Relaxed structures from a DFT study of Al(CH3CH(CH3)O)(CH3) adsorbed on Al-terminated γ-TiAl(110)

They can include metastable forms and reference structures, such as a clean host or a free molecule. Learned potentials proposed many of the starting structures, and made any amorphous part.

A slab (Al49C4H10OTi36), relaxed in rev-vdW-DF2 with the first 48 atoms held:
100
Lattice="12.1905 0 0 -4.0635 11.2331 0 0 0 27.5" pbc="T T F"
Al 0 1.404 6
Al 4.064 1.404 6
Al 8.127 1.404 6
Al 0 4.212 6
Al 4.064 4.212 6
Al 8.127 4.212 6
Al 0 7.021 6
Al 4.064 7.021 6
Al 8.127 7.021 6
Al 0 9.829 6
Al 4.064 9.829 6
Al 8.127 9.829 6
Ti 2.032 0 7.404
Ti 6.095 0 7.404
Ti 10.159 0 7.404
Ti 2.032 2.808 7.404
Ti 6.095 2.808 7.404
Ti 10.159 2.808 7.404
Ti -2.032 5.617 7.404
Ti 2.032 5.617 7.404
Ti 6.095 5.617 7.404
Ti -2.032 8.425 7.404
Ti 2.032 8.425 7.404
Ti 6.095 8.425 7.404
Al 0 1.404 8.808
Al 4.064 1.404 8.808
Al 8.127 1.404 8.808
Al 0 4.212 8.808
Al 4.064 4.212 8.808
Al 8.127 4.212 8.808
Al 0 7.021 8.808
Al 4.064 7.021 8.808
Al 8.127 7.021 8.808
Al 0 9.829 8.808
Al 4.064 9.829 8.808
Al 8.127 9.829 8.808
Ti 2.032 0 10.212
Ti 6.095 0 10.212
Ti 10.159 0 10.212
Ti 2.032 2.808 10.212
Ti 6.095 2.808 10.212
Ti 10.159 2.808 10.212
Ti -2.032 5.617 10.212
Ti 2.032 5.617 10.212
Ti 6.095 5.617 10.212
Ti -2.032 8.425 10.212
Ti 2.032 8.425 10.212
Ti 6.095 8.425 10.212
Al 0.001 1.402 11.645
Al 4.059 1.418 11.627
Al -0.002 4.213 11.627
Al 4.067 4.218 11.634
Al 8.129 4.203 11.641
Al -0.002 7.013 11.63
Al 4.067 7.03 11.636
Al 8.125 7.019 11.637
Al -0.005 9.824 11.62
Al 4.063 9.839 11.636
Al 8.126 9.825 11.629
Al 8.135 1.397 11.652
Ti 2.06 0.005 13.02
Ti 6.028 0.007 13.038
Ti 2.045 5.625 13.033
Ti 10.15 5.601 13.045
Ti -2.011 8.412 13.04
Ti 2.008 8.43 13.037
Ti 2.021 2.819 13.053
Ti 6.09 2.805 13.06
Ti 10.176 2.785 13.076
Ti 6.093 5.627 13.051
Ti 6.087 8.441 13.058
Ti 6.141 11.228 13.093
Al 0.017 4.241 14.332
Al 3.996 9.836 14.327
Al 8.191 9.802 14.325
Al 4.038 1.418 14.371
Al 8.075 1.387 14.368
Al 4.058 4.222 14.363
Al 8.12 4.202 14.378
Al 0.001 7.011 14.356
Al 4.052 7.037 14.365
Al 8.138 7.023 14.364
Al -0.014 9.824 14.365
Al 0.146 1.442 14.525
Al 10.265 0.09 15.782
O 11.703 1.191 16.284
H 1.443 2.994 17.014
H 2.014 0.463 17.052
H 4.656 9.927 17.351
C 5.471 10.653 17.497
C 0.123 1.372 17.598
H -0.177 3.521 17.559
C 0.632 2.797 17.734
H -3.246 10.546 17.703
C 1.217 0.334 17.801
H 9.13 0.243 18.11
H 6.252 10.149 18.092
H 11.503 1.202 18.326
H 1.028 2.96 18.747
H 1.66 0.437 18.803

A slab (Al49C4H10OTi36), relaxed in rev-vdW-DF2 with the first 48 atoms held:
100
Lattice="12.1905 0 0 -4.0635 11.2331 0 0 0 27.5" pbc="T T F"
Al 0 1.404 6
Al 4.064 1.404 6
Al 8.127 1.404 6
Al 0 4.212 6
Al 4.064 4.212 6
Al 8.127 4.212 6
Al 0 7.021 6
Al 4.064 7.021 6
Al 8.127 7.021 6
Al 0 9.829 6
Al 4.064 9.829 6
Al 8.127 9.829 6
Ti 2.032 0 7.404
Ti 6.095 0 7.404
Ti 10.159 0 7.404
Ti 2.032 2.808 7.404
Ti 6.095 2.808 7.404
Ti 10.159 2.808 7.404
Ti -2.032 5.617 7.404
Ti 2.032 5.617 7.404
Ti 6.095 5.617 7.404
Ti -2.032 8.425 7.404
Ti 2.032 8.425 7.404
Ti 6.095 8.425 7.404
Al 0 1.404 8.808
Al 4.064 1.404 8.808
Al 8.127 1.404 8.808
Al 0 4.212 8.808
Al 4.064 4.212 8.808
Al 8.127 4.212 8.808
Al 0 7.021 8.808
Al 4.064 7.021 8.808
Al 8.127 7.021 8.808
Al 0 9.829 8.808
Al 4.064 9.829 8.808
Al 8.127 9.829 8.808
Ti 2.032 0 10.212
Ti 6.095 0 10.212
Ti 10.159 0 10.212
Ti 2.032 2.808 10.212
Ti 6.095 2.808 10.212
Ti 10.159 2.808 10.212
Ti -2.032 5.617 10.212
Ti 2.032 5.617 10.212
Ti 6.095 5.617 10.212
Ti -2.032 8.425 10.212
Ti 2.032 8.425 10.212
Ti 6.095 8.425 10.212
Al -0.001 1.4 11.628
Al 4.059 1.399 11.62
Al 8.127 1.414 11.636
Al 0.001 4.21 11.645
Al 4.059 4.226 11.626
Al -0.002 7.02 11.628
Al 4.067 7.026 11.634
Al 8.129 7.011 11.641
Al -0.002 9.821 11.629
Al 4.067 9.838 11.636
Al 8.125 9.827 11.637
Al 8.135 4.205 11.652
Ti 6.071 0.004 13.037
Ti 2.06 2.812 13.019
Ti 6.029 2.815 13.037
Ti -2.04 8.408 13.046
Ti 2.045 8.433 13.033
Ti -2.011 11.22 13.039
Ti 10.15 0.015 13.058
Ti 10.205 2.803 13.093
Ti -2.014 5.593 13.077
Ti 2.021 5.626 13.052
Ti 6.09 5.613 13.06
Ti 6.093 8.434 13.051
Al 0.064 1.376 14.323
Al 8.06 1.41 14.327
Al 0.018 7.048 14.333
Al 4.05 1.399 14.365
Al 4.038 4.225 14.371
Al 8.076 4.194 14.369
Al 4.059 7.03 14.363
Al 8.12 7.01 14.378
Al 0.001 9.819 14.356
Al 4.052 9.845 14.365
Al 8.138 9.83 14.364
Al 0.146 4.248 14.524
Al 10.267 2.897 15.782
O -0.481 3.992 16.285
H 2.005 3.181 17.026
H 1.508 5.729 17.004
H 8.711 1.511 17.351
C 9.535 2.227 17.496
C 0.147 4.144 17.595
H -0.086 6.302 17.575
H 0.779 2.063 17.68
C 0.703 5.552 17.734
C 1.21 3.071 17.781
H 10.313 1.711 18.085
H 9.144 3.052 18.115
H -0.662 3.995 18.329
H 1.117 5.694 18.743
H 1.664 3.153 18.78

A slab (Al49C4H10OTi36), relaxed in rev-vdW-DF2 with the first 48 atoms held:
100
Lattice="12.1905 0 0 -4.0635 11.2331 0 0 0 27.5" pbc="T T F"
Al 0 1.404 6
Al 4.064 1.404 6
Al 8.127 1.404 6
Al 0 4.212 6
Al 4.064 4.212 6
Al 8.127 4.212 6
Al 0 7.021 6
Al 4.064 7.021 6
Al 8.127 7.021 6
Al 0 9.829 6
Al 4.064 9.829 6
Al 8.127 9.829 6
Ti 2.032 0 7.404
Ti 6.095 0 7.404
Ti 10.159 0 7.404
Ti 2.032 2.808 7.404
Ti 6.095 2.808 7.404
Ti 10.159 2.808 7.404
Ti -2.032 5.617 7.404
Ti 2.032 5.617 7.404
Ti 6.095 5.617 7.404
Ti -2.032 8.425 7.404
Ti 2.032 8.425 7.404
Ti 6.095 8.425 7.404
Al 0 1.404 8.808
Al 4.064 1.404 8.808
Al 8.127 1.404 8.808
Al 0 4.212 8.808
Al 4.064 4.212 8.808
Al 8.127 4.212 8.808
Al 0 7.021 8.808
Al 4.064 7.021 8.808
Al 8.127 7.021 8.808
Al 0 9.829 8.808
Al 4.064 9.829 8.808
Al 8.127 9.829 8.808
Ti 2.032 0 10.212
Ti 6.095 0 10.212
Ti 10.159 0 10.212
Ti 2.032 2.808 10.212
Ti 6.095 2.808 10.212
Ti 10.159 2.808 10.212
Ti -2.032 5.617 10.212
Ti 2.032 5.617 10.212
Ti 6.095 5.617 10.212
Ti -2.032 8.425 10.212
Ti 2.032 8.425 10.212
Ti 6.095 8.425 10.212
Al 0.005 1.419 11.639
Al 4.063 1.399 11.627
Al 8.126 1.399 11.636
Al 4.066 4.215 11.644
Al 8.12 4.198 11.627
Al -0.003 7.012 11.636
Al 4.063 7.024 11.63
Al 8.123 7.025 11.62
Al -0.004 9.819 11.637
Al 4.065 9.826 11.636
Al 8.129 9.841 11.629
Al 0.01 4.222 11.652
Ti 2.027 0.016 13.041
Ti 10.167 0.009 13.046
Ti 6.122 5.61 13.019
Ti 10.09 5.609 13.039
Ti -2.06 8.423 13.038
Ti 6.124 8.436 13.04
Ti 2.031 11.206 13.04
Ti 2.057 2.831 13.066
Ti 6.075 2.794 13.053
Ti 10.151 2.816 13.062
Ti 2.081 5.625 13.093
Ti 2.018 8.408 13.059
Al 4.079 1.371 14.336
Al -0.072 7.017 14.327
Al 4.134 7.048 14.329
Al 0.002 1.424 14.374
Al 8.118 1.392 14.36
Al -0.042 4.234 14.368
Al 8.096 4.197 14.369
Al 8.114 7.022 14.366
Al -0.022 9.813 14.362
Al 4.08 9.824 14.359
Al 8.131 9.845 14.363
Al 4.21 4.174 14.534
Al 2.138 5.562 15.782
O 3.584 4.474 16.286
H 5.835 3.084 16.974
H 3.56 1.881 17.203
H 0.559 6.917 17.358
H 5.965 4.799 17.452
C 1.404 6.225 17.498
C 3.961 3.978 17.606
C 5.472 3.843 17.686
H 2.143 2.797 17.777
C 3.23 2.675 17.892
H 1.045 5.397 18.133
H 2.176 6.769 18.069
H 3.624 4.748 18.319
H 5.769 3.535 18.699
H 3.436 2.342 18.921

A slab (Al49C4H10OTi36), relaxed in rev-vdW-DF2 with the first 48 atoms held:
100
Lattice="12.1905 0 0 -4.0635 11.2331 0 0 0 27.5" pbc="T T F"
Al 0 1.404 6
Al 4.064 1.404 6
Al 8.127 1.404 6
Al 0 4.212 6
Al 4.064 4.212 6
Al 8.127 4.212 6
Al 0 7.021 6
Al 4.064 7.021 6
Al 8.127 7.021 6
Al 0 9.829 6
Al 4.064 9.829 6
Al 8.127 9.829 6
Ti 2.032 0 7.404
Ti 6.095 0 7.404
Ti 10.159 0 7.404
Ti 2.032 2.808 7.404
Ti 6.095 2.808 7.404
Ti 10.159 2.808 7.404
Ti -2.032 5.617 7.404
Ti 2.032 5.617 7.404
Ti 6.095 5.617 7.404
Ti -2.032 8.425 7.404
Ti 2.032 8.425 7.404
Ti 6.095 8.425 7.404
Al 0 1.404 8.808
Al 4.064 1.404 8.808
Al 8.127 1.404 8.808
Al 0 4.212 8.808
Al 4.064 4.212 8.808
Al 8.127 4.212 8.808
Al 0 7.021 8.808
Al 4.064 7.021 8.808
Al 8.127 7.021 8.808
Al 0 9.829 8.808
Al 4.064 9.829 8.808
Al 8.127 9.829 8.808
Ti 2.032 0 10.212
Ti 6.095 0 10.212
Ti 10.159 0 10.212
Ti 2.032 2.808 10.212
Ti 6.095 2.808 10.212
Ti 10.159 2.808 10.212
Ti -2.032 5.617 10.212
Ti 2.032 5.617 10.212
Ti 6.095 5.617 10.212
Ti -2.032 8.425 10.212
Ti 2.032 8.425 10.212
Ti 6.095 8.425 10.212
Al -0.002 1.397 11.629
Al 4.067 1.413 11.635
Al 8.125 1.402 11.637
Al -0.004 4.207 11.62
Al 4.063 4.222 11.636
Al 8.125 4.209 11.631
Al -0.003 7.034 11.627
Al 8.127 7.018 11.644
Al 0.004 9.833 11.634
Al 4.064 9.82 11.641
Al 8.126 9.83 11.63
Al 4.071 7.012 11.652
Ti 2.047 0.01 13.032
Ti 2.009 2.813 13.037
Ti 10.178 2.795 13.042
Ti -1.998 5.617 13.015
Ti 1.966 5.622 13.04
Ti 6.087 11.219 13.047
Ti 6.092 0.008 13.05
Ti 6.085 2.82 13.053
Ti 6.137 5.608 13.096
Ti -2.038 8.436 13.053
Ti 2.027 8.42 13.062
Ti 6.105 8.407 13.067
Al 4 4.216 14.328
Al 8.186 4.185 14.332
Al 8.148 9.859 14.336
Al 0.001 1.396 14.356
Al 4.053 1.42 14.364
Al 8.135 1.405 14.365
Al -0.012 4.206 14.367
Al -0.028 7.032 14.375
Al 4.02 7.001 14.372
Al -0.004 9.838 14.363
Al 4.056 9.819 14.379
Al 8.267 7.053 14.482
Al 6.226 5.719 15.8
O 7.668 6.838 16.243
H 8.91 8.273 17.019
H 4.863 4.098 17.3
C 8.24 7.486 17.418
C 5.458 5.007 17.48
H 9.836 6.028 17.542
H 6.554 8.832 17.61
H 4.792 5.739 17.965
H 6.247 4.744 18.204
C 9.071 6.475 18.192
C 7.141 8.142 18.235
H 8.435 5.671 18.591
H 6.464 7.388 18.663
H 9.577 6.966 19.037
H 7.581 8.716 19.064
